Relaxed surfaces of Bi3ZrIr4O14 (R-3m)

Miller indices refer to the conventional cell with roughly a = 7.2 Å, c = 17.7 Å. A slab's termination, or an adsorbate's site, needn't be the most stable one. Unless it was free, the lattice is the bulk crystal's, which may come from another functional.

A (10-11) slab (6 Bi, 8 Ir, 28 O and 2 Zr atoms), relaxed in PBEsol with the first 19 atoms held:
44
Lattice="7.1964 0 0 -3.5982 6.2629 0 0 0 25.4199" pbc="T T F"
O 0 0.395 10.778
O -1.505 2.966 10.921
O 1.505 2.966 10.921
Ir 1.799 1.064 11.409
Ir 5.397 1.064 11.409
Ir 0 4.196 11.409
Bi 3.598 4.196 11.409
O -1.505 5.425 11.898
O 1.505 5.425 11.898
O 3.598 1.733 12.04
O 1.607 1.319 13.404
O 5.589 1.319 13.404
O 0 3.831 13.379
O 3.598 4.021 13.673
Ir 0 2.098 14.349
Zr 3.598 2.098 14.349
Bi -1.799 5.229 14.349
Bi 1.799 5.229 14.349
O 3.598 0.175 15.025
O 3.598 1.771 7.595
O 0 1.815 7.735
O -1.761 5.491 7.687
O 1.761 5.491 7.687
Bi 1.79 3.081 8.383
Bi 5.407 3.081 8.383
Ir 3.598 0.042 8.526
Zr 3.598 6.215 8.476
O 3.598 4.212 9.232
O 2.046 0.861 9.467
O 5.151 0.861 9.467
O 0 4.576 9.473
O 0 0.342 15.243
O -1.626 2.906 15.225
O 1.626 2.906 15.225
O 3.598 2.399 16.597
O -2.037 5.088 16.736
O 2.037 5.088 16.736
Ir 0 0.09 17.174
Ir -1.733 3.119 17.164
Ir 1.733 3.119 17.164
Bi 3.598 0.072 17.38
O 1.462 1.266 17.679
O 5.735 1.266 17.679
O 0 3.798 17.714

A (21-31) slab (15 Bi, 20 Ir, 70 O and 5 Zr atoms), relaxed in PBEsol with the first 42 atoms held:
110
Lattice="7.223 0 0 -3.5321 15.7115 0 0 0 26.4589" pbc="T T F"
O -1.763 10.75 11.184
Ir 1.819 2.069 11.378
Bi 5.43 2.069 11.378
Ir 0.053 9.925 11.378
Ir 3.664 9.925 11.378
O 1.868 9.1 11.572
O 3.295 0.783 11.877
O 0.316 0.906 11.954
O 5.582 6.557 12.17
O 1.694 6.104 12.277
O 0.396 14.192 12.419
Zr 0.026 4.962 12.545
Bi 3.638 4.962 12.545
O 0.369 11.52 12.548
Bi -1.74 12.818 12.545
Ir 1.872 12.818 12.545
O 3.375 14.116 12.542
O 3.348 11.444 12.671
O 5.582 3.821 12.814
O 1.694 3.368 12.92
O -0.263 9.019 13.137
O 3.981 9.142 13.213
O 5.407 0.825 13.519
Ir 0 0 13.713
Ir 3.611 0 13.713
Ir -1.766 7.856 13.713
Bi 1.845 7.856 13.713
O -1.717 14.886 13.907
O -0.29 6.57 14.212
O 3.954 6.692 14.289
O 1.997 12.344 14.505
O -1.891 11.89 14.612
O 0.343 4.267 14.754
O 0.316 1.595 14.883
Ir 1.819 2.893 14.88
Bi 5.43 2.893 14.88
O 3.322 4.192 14.877
Bi 0.053 10.749 14.88
Zr 3.664 10.749 14.88
O 3.295 1.519 15.007
O 1.997 9.608 15.149
O -1.891 9.154 15.255
O -1.965 10.265 7.475
O 1.957 10.567 7.565
Bi 5.333 1.334 7.803
Bi 0.242 9.223 7.806
O 0.405 2.648 7.886
O 3.267 2.583 7.924
O 3.356 0.003 8.032
O 0.246 0.104 8.026
O 2.063 7.897 8.043
Ir 1.789 1.316 8.052
Zr 3.794 9.061 8.2
O 5.172 7.582 8.267
O 0.391 13.142 8.529
O 3.402 13.065 8.56
O 1.812 4.878 8.887
Bi -1.765 11.926 8.888
Ir 0.068 4.08 9.111
Ir 3.572 4.085 9.108
Ir 1.903 11.938 9.055
O 5.434 3.234 9.187
O 0.382 10.736 9.582
O 3.39 10.688 9.581
O 5.273 0.409 9.769
Zr 0.121 14.702 9.822
O 1.936 0.765 9.885
Bi 1.794 6.968 10.019
Bi 3.677 14.809 9.992
O 3.935 5.73 10.231
Ir 5.44 7.035 10.205
O -0.284 8.357 10.15
O 3.941 8.356 10.198
O -0.313 5.649 10.338
O -1.575 13.77 10.434
O 1.746 13.246 10.582
O 3.33 3.238 10.849
O 0.31 3.347 10.915
O 0.35 14.84 15.471
O 3.382 14.828 15.465
O 1.841 6.635 15.87
Ir 0.046 5.782 16.038
Ir 3.641 5.767 16.061
Ir 1.867 13.692 16.078
Bi -1.689 13.802 16.118
O 5.471 4.936 16.304
O 3.356 12.401 16.515
O 0.357 12.536 16.6
O 1.834 2.317 16.739
O 5.422 2.189 17.006
O 3.87 9.892 17.019
O -0.274 7.373 17.143
O 3.976 7.366 17.138
Ir -1.763 8.61 17.107
O -0.18 9.836 17.141
Zr 3.658 0.881 17.207
Bi 0 0.793 17.372
Bi 1.868 8.446 17.525
O 1.66 15.184 17.523
O -1.474 15.417 17.566
O 3.317 4.734 17.698
O 0.4 4.808 17.724
Ir 1.859 3.57 18.163
Ir 0.042 11.461 18.206
Ir 3.685 11.459 18.18
O 1.866 10.719 18.327
O -1.758 12.149 18.327
Bi 5.595 3.838 18.404
O 3.377 2.257 18.648
O 0.255 2.532 18.816

A (11-20) slab (9 Bi, 12 Ir, 42 O and 3 Zr atoms), relaxed in PBEsol with the first 22 atoms held:
66
Lattice="7.223 0 0 0.0529 10.1959 0 0 0 24.2898" pbc="T T F"
Ir 0 0 11.098
Ir 3.611 0 11.098
O 5.407 0.848 11.098
O 1.694 3.46 11.098
O 5.582 3.926 11.098
Zr 0.026 5.098 11.098
Bi 3.638 5.098 11.098
O 1.694 6.27 11.098
O 5.582 6.736 11.098
O 1.868 9.348 11.098
O 0.316 1.285 12.603
O 6.96 8.911 12.603
O 3.295 1.183 12.706
O 3.981 9.013 12.706
Ir 1.819 2.549 12.897
Bi 5.43 2.549 12.897
Bi 1.845 7.647 12.897
Ir 5.457 7.647 12.897
O 0.343 3.915 13.089
O 6.933 6.281 13.089
O 3.322 3.813 13.192
O 3.954 6.382 13.192
O 5.208 1.228 7.371
O 2.068 8.968 7.371
Bi 0 0 7.463
O 1.985 1.463 7.507
O 5.448 4.353 7.52
O 1.828 5.843 7.52
O 5.291 8.733 7.507
Ir 0.026 5.098 7.63
Ir 3.638 5.098 7.633
Zr 3.611 0 7.814
O 3.343 3.749 9.024
O 3.933 6.447 9.024
Bi 5.443 2.516 9.116
O 0.343 3.849 9.106
O 6.933 6.347 9.106
Bi 1.833 7.68 9.116
Ir 1.822 2.512 9.236
Ir 5.454 7.683 9.236
O 0.32 1.221 9.514
O 3.321 1.212 9.542
O 3.955 8.984 9.542
O 6.956 8.975 9.514
O 1.956 1.581 14.646
O 5.32 8.615 14.646
O 5.452 4.217 14.75
Ir 0.026 5.098 14.69
Ir 3.638 5.098 14.697
O 1.824 5.979 14.75
Bi 0 0 14.936
O 5.277 1.305 14.902
O 1.999 8.891 14.902
Zr 3.611 0 15.19
O 3.294 3.786 16.104
O 3.982 6.41 16.104
O 0.381 3.853 16.154
O 6.895 6.343 16.154
Ir 1.793 2.568 16.28
Ir 5.483 7.628 16.28
O 0.253 1.4 16.624
Bi 5.413 2.717 16.566
Bi 1.862 7.479 16.566
O 7.023 8.796 16.624
O 3.336 1.307 16.692
O 3.94 8.889 16.692

A (20-25) slab (15 Bi, 20 Ir, 70 O and 5 Zr atoms), relaxed in PBEsol with the first 48 atoms held:
110
Lattice="7.1964 0 0 -3.5982 15.733 0 0 0 28.5848" pbc="T T F"
O 3.598 11.264 11.723
O 1.607 3.617 11.973
O 5.589 3.617 11.973
O 0 13.711 12.181
O 3.598 13.996 12.382
O 2.093 6.181 12.564
O 5.103 6.181 12.564
Bi 0 7.504 12.558
Ir 3.598 7.504 12.558
O 2.093 8.826 12.552
O 5.103 8.826 12.552
Bi -1.799 15.37 12.558
Bi 1.799 15.37 12.558
O 3.598 1.011 12.733
O 0 1.296 12.934
O -1.607 11.39 13.143
O 1.607 11.39 13.143
O 3.598 3.743 13.392
Ir 1.799 4.599 13.728
Ir 5.397 4.599 13.728
Ir 0 12.466 13.728
Zr 3.598 12.466 13.728
O 0 5.455 14.063
O -1.607 13.541 14.313
O 1.607 13.541 14.313
O 3.598 7.902 14.521
O 0 8.187 14.723
O 1.505 0.372 14.904
O 5.692 0.372 14.904
Ir 0 1.694 14.898
Bi 3.598 1.694 14.898
O 1.505 3.017 14.892
O 5.692 3.017 14.892
Bi -1.799 9.561 14.898
Bi 1.799 9.561 14.898
O 3.598 10.935 15.074
O 0 11.22 15.275
O 1.991 5.581 15.483
O 5.206 5.581 15.483
O 3.598 13.667 15.733
Zr 0 6.656 16.068
Ir 3.598 6.656 16.068
Ir -1.799 14.523 16.068
Ir 1.799 14.523 16.068
O 0 15.379 16.404
O 1.991 7.732 16.653
O 5.206 7.732 16.653
O 0 2.092 16.862
O 3.598 9.525 7.623
O 0 9.611 7.711
Bi -1.787 11.089 7.974
Bi 1.787 11.089 7.974
O 3.598 12.43 8.142
O 0 12.722 8.349
O 1.861 7.241 8.656
O 5.335 7.241 8.656
Zr 0 8.262 9.117
Ir 3.598 8.303 9.094
O -2.043 9.466 9.651
O 2.043 9.466 9.651
O 0 3.811 9.91
O 3.598 3.923 9.917
Bi 3.598 13.3 10.098
Bi 1.814 5.336 10.175
Bi 5.383 5.336 10.175
O -1.517 11.9 10.18
O 1.517 11.9 10.18
Ir 0 13.26 10.209
O -1.478 14.477 10.25
O 1.478 14.477 10.25
O 0 6.664 10.555
O 3.598 7.091 10.637
O 1.691 1.484 10.951
O 5.505 1.484 10.951
O 0 9.533 11.066
Ir 0 2.549 11.395
Zr 3.598 2.532 11.355
Ir -1.814 10.392 11.403
Ir 1.814 10.392 11.403
O 3.598 2.279 17.142
Ir 0 11.701 17.117
O -1.558 10.382 17.154
O 1.558 10.382 17.154
O -1.475 12.953 17.195
O 1.475 12.953 17.195
Bi 1.773 3.74 17.253
Bi 5.423 3.74 17.253
Bi 3.598 11.763 17.319
O 0 5.276 17.674
O 3.598 5.478 17.703
O -1.929 15.631 17.699
O 1.929 15.631 17.699
O 0 7.918 18.041
Ir -1.846 8.764 18.295
Ir 1.846 8.764 18.295
Zr 3.598 0.694 18.364
Ir 0 0.663 18.53
O 3.598 9.598 18.544
O 2.109 7.334 19.516
O 5.087 7.334 19.516
O 1.504 1.127 19.649
O 5.692 1.127 19.649
Bi 0 6.06 19.728
Ir 3.598 6.077 19.668
O 3.598 2.28 19.855
Ir 1.802 3.021 19.922
Ir 5.395 3.021 19.922
O 0 3.644 20.079
O 2.17 4.903 20.203
O 5.027 4.903 20.203
